Relaxed structures from a DFT study of these cases:
- a Si dangling bond (backed by three O) with added Cl near the interface of nitrided SiO2 on Si(001)
- a Si dangling bond (backed by three O) near the interface of nitrided SiO2 on Si(001)

They can include metastable forms and reference structures, such as a clean host or a free molecule. Learned potentials proposed many of the starting structures, and made any amorphous part.

A periodic cell (ClH4N9O79Si169), relaxed in r2SCAN:
262
Lattice="12.1738 0 0 0 12.1738 0 0.1774 0.0424 29.7856" pbc="T T T"
O 0.722 5.768 0.133
O 4.868 9.853 0.201
O 7.203 2.591 0.306
Si 10.681 11.692 0.315
Si 1.59 0.28 0.351
Si 4.01 5.37 0.546
Si 8.755 3.037 0.558
O 1.257 3.404 0.637
Si 6.376 10.352 0.615
Si 5.772 1.911 0.673
Si 8.497 6.981 0.736
Si 10.793 7.94 0.707
Si 3.422 9.266 0.731
Si 0.076 6.337 1.575
Si 9.776 1.239 1.722
Si 1.395 2.2 1.74
Si 4.844 3.662 1.904
Si 8.618 4.954 1.895
Si 3.756 7.277 1.881
Si 7.353 8.633 1.913
Si 10.906 9.917 1.908
Si 6.106 0.031 1.999
Si 2.397 10.927 1.954
Si 11.629 1.83 3.095
Si 10.558 5.44 3.103
Si 1.84 6.748 3.133
Si 8.018 0.614 3.224
Si 3.066 2.964 3.246
Si 6.732 4.324 3.198
Si 5.555 7.91 3.246
Si 9.128 9.294 3.299
Si 0.596 10.318 3.28
Si 4.229 11.634 3.284
Si 7.372 2.476 4.535
Si 11.05 3.642 4.524
Si 2.427 4.877 4.492
Si 9.848 7.327 4.463
Si 0.032 0.039 4.551
Si 6.145 6.102 4.607
Si 1.247 8.502 4.595
Si 4.888 9.758 4.566
Si 3.694 1.24 4.68
Si 8.55 11.041 4.694
Si 5.564 1.859 5.947
Si 9.2 3.081 5.894
Si 0.656 4.275 5.916
Si 4.266 5.485 5.886
Si 8.018 6.721 5.881
Si 11.596 7.919 5.929
Si 3.082 9.134 5.932
Si 1.836 0.629 5.963
Si 6.697 10.385 5.958
Si 10.42 11.617 5.972
Si 6.124 0.03 7.319
Si 9.797 1.273 7.295
Si 1.259 2.475 7.302
Si 4.912 3.689 7.28
Si 8.597 4.908 7.27
Si 12.215 6.1 7.282
Si 3.688 7.302 7.28
Si 7.364 8.536 7.263
Si 11.013 9.755 7.294
Si 2.466 10.959 7.29
Si 7.974 0.632 8.643
Si 6.747 4.313 8.626
Si 5.53 7.915 8.624
Si 9.175 9.154 8.641
Si 11.613 1.875 8.661
Si 3.09 3.076 8.652
Si 10.404 5.518 8.653
Si 1.866 6.71 8.651
Si 0.664 10.342 8.662
Si 4.287 11.585 8.65
Si 12.23 0.019 9.982
Si 3.675 1.238 9.995
Si 7.362 2.471 9.969
Si 11.027 3.71 10.01
Si 2.504 4.908 10.028
Si 6.146 6.123 10.024
Si 9.784 7.339 10.023
Si 1.257 8.518 10.037
Si 4.895 9.738 9.99
Si 8.571 10.974 10.002
Si 5.52 1.86 11.3
Si 9.19 3.1 11.324
Si 6.724 10.351 11.332
Si 10.419 11.576 11.336
Si 1.863 0.613 11.368
Si 0.68 4.294 11.382
Si 4.322 5.547 11.408
Si 7.968 6.725 11.399
Si 11.598 7.938 11.406
Si 3.081 9.132 11.395
Si 6.073 0.017 12.632
Si 9.84 1.268 12.623
Si 1.308 2.453 12.716
Si 4.978 3.681 12.683
Si 8.585 4.879 12.745
Si 7.335 8.559 12.744
Si 2.419 10.948 12.748
Si 12.218 6.102 12.755
Si 3.709 7.363 12.829
Si 10.997 9.787 12.76
Si 7.953 0.673 13.842
Si 11.651 1.825 14.045
Si 3.182 3.062 14.025
Si 4.262 11.567 14.04
Si 6.766 4.261 14.108
Si 10.417 5.426 14.121
Si 1.828 6.74 14.148
Si 9.156 9.192 14.091
Si 5.564 7.985 14.198
Si 0.611 10.366 14.196
Si 8.523 11.145 15.289
Si 3.751 1.235 15.389
Si 7.406 2.371 15.352
Si 2.522 4.85 15.375
Si 9.789 7.3 15.365
Si 12.197 0.062 15.537
Si 11.046 3.581 15.49
Si 6.163 6.053 15.498
Si 4.954 9.891 15.549
Si 1.186 8.533 15.595
Si 5.755 1.294 16.619
Si 10.109 0.025 16.668
Si 9.361 2.43 16.661
Si 0.879 3.877 16.718
Si 4.172 5.829 16.732
Si 7.937 6.979 16.717
Si 6.613 11.236 16.678
Si 1.872 0.925 16.767
Si 3.186 8.902 16.813
Si 11.383 8.076 16.87
H 10.801 9.446 16.942
O 3.708 7.367 17.038
O 7.248 8.493 17
O 1.391 2.416 17.294
H 5.588 1.849 17.989
O 0.719 4.894 17.98
O 2.347 12.179 18.049
O 9.014 3.231 18.097
O 4.237 5.17 18.229
N 9.954 11.362 18.212
N 7.177 10.813 18.337
O 0.428 10.522 18.364
Si 7.04 9.109 18.502
N 3.011 9.501 18.456
Si 1.962 10.81 18.843
Si 8.422 6.699 19.016
O 5.571 8.731 19.024
Si 8.467 11.675 19.072
Si 11.207 7.481 19.219
Si 11.201 10.615 19.171
O 8.196 1.104 19.284
O 8.139 8.294 19.393
Si 8.382 2.71 19.5
O 7.152 5.854 19.538
Si 0.846 5.239 19.553
Si 4.077 8.744 19.613
Si 3.816 5.598 19.743
N 9.959 6.228 19.689
O 0.442 6.812 19.722
O 6.907 3.3 19.889
O 3.712 7.2 19.951
N 10.983 9.051 19.995
O 2.348 4.987 20.091
O 11.89 4.37 20.321
O 11.319 11.745 20.358
Si 6.557 4.748 20.545
O 1.952 10.996 20.451
O 8.755 11.131 20.577
Si 10.367 4.817 20.721
O 4.96 4.942 20.691
N 9.394 3.317 20.785
O 4.061 9.616 20.985
Si 10.066 11.69 21.389
Si 10.718 9.056 21.717
Si 2.908 10.527 21.677
O 7.364 5.022 21.931
O 9.725 0.89 22.064
O 9.299 8.329 22.05
Si 9.299 2.417 22.295
O 10.479 5.323 22.286
O 3.467 11.893 22.34
O 10.495 10.524 22.395
O 12.002 8.478 22.52
O 2.174 9.597 22.774
O 7.842 2.319 23.047
O 5.855 0.548 23.081
O 10.444 2.951 23.285
Si 7.078 5.688 23.374
O 7.356 7.296 23.433
O 0.483 4.41 23.544
Si 11.043 4.427 23.531
O 5.495 5.488 23.505
Si 8.565 8.363 23.492
Si 4.319 0.321 23.563
Si 0.881 9.094 23.602
Si 6.978 1.3 23.989
O 2.938 5.291 24.018
O 8.181 9.804 24.126
O 3.845 1.772 24.152
O 0.368 10.372 24.438
O 7.897 4.915 24.536
O 7.931 0.187 24.624
Si 1.611 4.624 24.674
Si 4.411 5.45 24.672
Cl 9.991 7.646 24.712
O 1.189 7.936 24.687
O 4.213 11.406 24.756
O 10.486 4.854 24.982
O 10.245 11.38 25.046
Si 8.67 11.028 25.111
O 6.166 2.014 25.232
Si 4.601 2.473 25.441
O 1.915 3.275 25.509
O 4.637 4.096 25.531
O 4.623 6.811 25.525
Si 9.033 4.638 25.673
Si 11.649 10.89 25.666
O 1.087 5.596 25.818
O 5.459 9.415 25.878
Si 0.92 7.148 26.079
Si 4.42 10.647 26.147
O 8.959 3.129 26.268
Si 5.402 7.889 26.464
O 0.297 12.029 26.461
O 11.636 7.216 26.742
O 3.055 9.949 26.695
O 8.339 10.711 26.665
O 6.898 7.401 26.75
O 11.343 9.762 26.765
N 3.755 2.033 26.898
O 8.836 5.659 26.893
Si 2.267 2.918 27.056
O 1.959 7.62 27.202
O 4.871 11.745 27.269
O 10.762 1.478 27.444
Si 10.917 8.423 27.518
Si 9.351 2.239 27.577
Si 8.234 6.993 27.554
O 9.322 8.187 27.564
Si 12.205 0.825 27.732
O 1.121 1.998 27.687
Si 3.007 8.691 27.729
N 8.212 0.996 27.848
H 7.241 1.279 27.791
O 4.483 7.999 27.798
Si 4.198 0.841 28.049
O 2.297 4.226 28.041
Si 8.438 11.492 28.093
O 9.517 3.28 28.829
O 9.876 11.277 28.849
O 2.926 0.403 28.957
O 5.323 1.484 29.019
O 11.492 8.456 29.011
O 7.305 10.796 29.015
O 7.887 6.71 29.099
H 5.09 5.611 29.167
O 2.617 9.147 29.214
N 0.188 0.095 29.323
Si 2.061 4.692 29.596

A periodic cell (ClH4N9O79Si169), relaxed in HSE06:
262
Lattice="12.1738 0 0 0 12.1738 0 0.1774 0.0424 29.7856" pbc="T T T"
O 0.714 5.749 0.168
O 4.877 9.84 0.223
O 7.202 2.587 0.341
Si 10.684 11.705 0.33
Si 1.59 0.286 0.364
Si 8.752 3.037 0.581
Si 3.998 5.364 0.576
Si 6.379 10.352 0.635
Si 5.77 1.91 0.69
O 1.258 3.39 0.663
Si 10.788 7.932 0.725
Si 3.429 9.259 0.744
Si 8.502 6.976 0.76
Si 0.071 6.33 1.6
Si 9.778 1.241 1.744
Si 1.393 2.192 1.767
Si 4.843 3.659 1.926
Si 8.616 4.951 1.919
Si 3.751 7.274 1.904
Si 7.353 8.629 1.927
Si 10.909 9.919 1.911
Si 6.101 0.029 2.017
Si 2.398 10.924 1.959
Si 11.627 1.829 3.117
Si 10.556 5.438 3.122
Si 8.017 0.611 3.237
Si 6.73 4.321 3.217
Si 1.836 6.748 3.153
Si 3.066 2.96 3.266
Si 5.556 7.907 3.26
Si 9.132 9.295 3.304
Si 0.597 10.316 3.287
Si 4.224 11.632 3.297
Si 7.371 2.473 4.547
Si 11.05 3.641 4.541
Si 2.425 4.875 4.504
Si 9.847 7.328 4.47
Si 0.032 0.034 4.561
Si 6.144 6.101 4.621
Si 1.245 8.504 4.607
Si 4.886 9.756 4.574
Si 3.693 1.235 4.696
Si 8.55 11.038 4.702
Si 9.199 3.079 5.903
Si 0.657 4.273 5.928
Si 4.264 5.483 5.895
Si 8.019 6.721 5.887
Si 11.594 7.919 5.936
Si 3.081 9.132 5.939
Si 1.834 0.625 5.973
Si 5.565 1.856 5.957
Si 6.696 10.382 5.964
Si 10.42 11.613 5.979
Si 6.125 0.027 7.324
Si 9.797 1.271 7.299
Si 1.259 2.472 7.309
Si 4.911 3.687 7.285
Si 8.596 4.907 7.275
Si 12.215 6.1 7.287
Si 3.687 7.3 7.285
Si 7.364 8.534 7.266
Si 11.012 9.753 7.3
Si 2.466 10.956 7.295
Si 7.975 0.63 8.645
Si 6.746 4.311 8.628
Si 5.53 7.913 8.625
Si 9.174 9.152 8.643
Si 11.613 1.872 8.665
Si 3.09 3.074 8.656
Si 10.403 5.516 8.655
Si 1.865 6.708 8.653
Si 0.664 10.339 8.664
Si 4.288 11.582 8.653
Si 12.232 0.016 9.98
Si 3.676 1.236 9.995
Si 7.363 2.47 9.967
Si 11.027 3.709 10.009
Si 2.503 4.906 10.028
Si 6.145 6.121 10.024
Si 9.783 7.337 10.021
Si 1.257 8.515 10.036
Si 4.895 9.735 9.988
Si 8.571 10.972 10.001
Si 5.522 1.858 11.296
Si 9.19 3.099 11.32
Si 6.724 10.348 11.328
Si 10.421 11.572 11.33
Si 1.865 0.609 11.364
Si 0.68 4.293 11.38
Si 4.322 5.545 11.405
Si 7.968 6.722 11.395
Si 11.597 7.935 11.402
Si 3.082 9.128 11.39
Si 9.841 1.265 12.611
Si 6.074 12.187 12.625
Si 1.31 2.451 12.709
Si 4.981 3.679 12.676
Si 8.585 4.878 12.74
Si 7.336 8.557 12.736
Si 2.42 10.944 12.74
Si 12.216 6.101 12.751
Si 3.708 7.361 12.823
Si 10.999 9.783 12.752
Si 7.957 0.669 13.829
Si 11.651 1.82 14.03
Si 3.185 3.058 14.014
Si 4.265 11.561 14.029
Si 6.767 4.257 14.101
Si 10.415 5.425 14.118
Si 1.826 6.739 14.14
Si 9.158 9.188 14.079
Si 5.566 7.983 14.187
Si 0.613 10.361 14.185
Si 7.409 2.363 15.337
Si 8.53 11.141 15.273
Si 3.753 1.228 15.374
Si 2.521 4.847 15.36
Si 9.786 7.302 15.36
Si 12.199 0.06 15.517
Si 11.046 3.572 15.474
Si 6.164 6.054 15.484
Si 4.958 9.885 15.537
Si 1.186 8.532 15.588
Si 5.761 1.28 16.596
Si 9.363 2.418 16.644
Si 10.115 12.196 16.649
Si 1.873 0.92 16.748
Si 0.879 3.868 16.7
Si 4.17 5.831 16.712
Si 7.93 6.982 16.711
Si 6.624 11.225 16.656
Si 3.189 8.902 16.803
Si 11.378 8.088 16.861
H 10.802 9.462 16.925
O 3.71 7.368 17.013
O 7.229 8.487 16.996
O 1.391 2.408 17.269
H 5.592 1.833 17.965
O 0.716 4.882 17.961
O 2.343 12.171 18.026
O 9.022 3.218 18.079
O 4.235 5.174 18.206
N 9.964 11.364 18.194
N 7.191 10.812 18.314
N 3.015 9.501 18.446
O 0.434 10.508 18.361
Si 7.039 9.112 18.494
Si 1.967 10.81 18.832
Si 8.422 6.699 19.007
O 5.572 8.76 19.034
Si 8.477 11.677 19.048
Si 11.201 7.482 19.209
Si 11.203 10.609 19.157
O 8.203 1.104 19.262
O 8.134 8.29 19.379
Si 8.386 2.708 19.482
Si 0.844 5.238 19.529
O 7.165 5.844 19.537
Si 4.076 8.746 19.609
Si 3.818 5.598 19.719
N 9.961 6.229 19.676
O 0.437 6.808 19.692
O 6.913 3.296 19.871
O 3.725 7.198 19.928
N 10.977 9.049 19.988
O 2.347 4.995 20.064
O 11.889 4.371 20.298
O 11.329 11.741 20.337
O 1.968 11.012 20.436
Si 6.558 4.739 20.533
O 8.766 11.137 20.552
Si 10.371 4.817 20.707
O 4.96 4.935 20.661
N 9.391 3.323 20.771
O 4.04 9.6 20.989
Si 10.075 11.697 21.362
Si 10.709 9.068 21.71
Si 2.9 10.529 21.672
O 7.343 5.008 21.93
O 9.739 0.9 22.024
O 9.289 8.353 22.053
Si 9.3 2.416 22.277
O 10.493 5.311 22.271
O 3.469 11.883 22.348
O 10.495 10.54 22.377
O 11.985 8.491 22.521
O 2.145 9.617 22.766
O 7.849 2.297 23.036
O 5.848 0.545 23.078
O 10.442 2.947 23.269
Si 7.067 5.686 23.368
O 7.363 7.289 23.42
Si 11.038 4.419 23.524
O 5.482 5.511 23.498
Si 8.561 8.364 23.494
Si 4.319 0.308 23.572
O 0.477 4.402 23.565
Si 0.863 9.102 23.602
Si 6.976 1.292 23.981
O 2.932 5.296 24.026
O 3.838 1.752 24.167
O 8.173 9.793 24.151
O 7.876 4.91 24.533
O 0.352 10.364 24.459
O 7.919 0.176 24.619
Si 1.609 4.631 24.686
Si 4.408 5.451 24.671
Cl 9.985 7.639 24.702
O 1.182 7.938 24.675
O 4.226 11.393 24.762
O 10.459 4.848 24.964
Si 8.656 11.024 25.127
O 10.23 11.366 25.057
O 6.163 2.01 25.218
Si 4.601 2.468 25.44
O 1.925 3.291 25.527
O 4.643 4.09 25.511
O 4.626 6.801 25.536
Si 9.014 4.637 25.667
Si 11.632 10.884 25.684
O 1.091 5.61 25.825
O 5.448 9.408 25.906
Si 0.912 7.162 26.072
Si 4.418 10.648 26.163
O 8.955 3.14 26.288
Si 5.386 7.881 26.484
O 0.269 12.027 26.478
O 11.626 7.225 26.725
O 3.055 9.961 26.717
O 8.326 10.735 26.685
O 6.876 7.397 26.795
O 11.327 9.762 26.788
N 3.765 2.048 26.909
O 8.816 5.663 26.881
Si 2.272 2.923 27.069
O 1.931 7.654 27.2
O 4.857 11.756 27.277
O 10.767 1.506 27.467
Si 10.903 8.413 27.522
Si 9.352 2.255 27.597
Si 8.227 6.987 27.567
O 9.31 8.181 27.555
Si 12.2 0.833 27.744
O 1.129 1.989 27.677
Si 2.995 8.698 27.739
H 7.248 1.296 27.817
O 4.456 7.984 27.805
N 8.217 1.012 27.868
Si 4.198 0.854 28.062
O 2.291 4.215 28.072
Si 8.438 11.51 28.114
O 9.509 3.288 28.854
O 9.875 11.298 28.869
O 2.928 0.428 28.977
O 5.323 1.488 29.036
O 11.467 8.419 29.017
O 7.315 10.814 29.045
O 7.916 6.695 29.116
H 5.074 5.612 29.198
O 2.622 9.143 29.23
N 0.188 0.11 29.337
Si 2.052 4.679 29.625
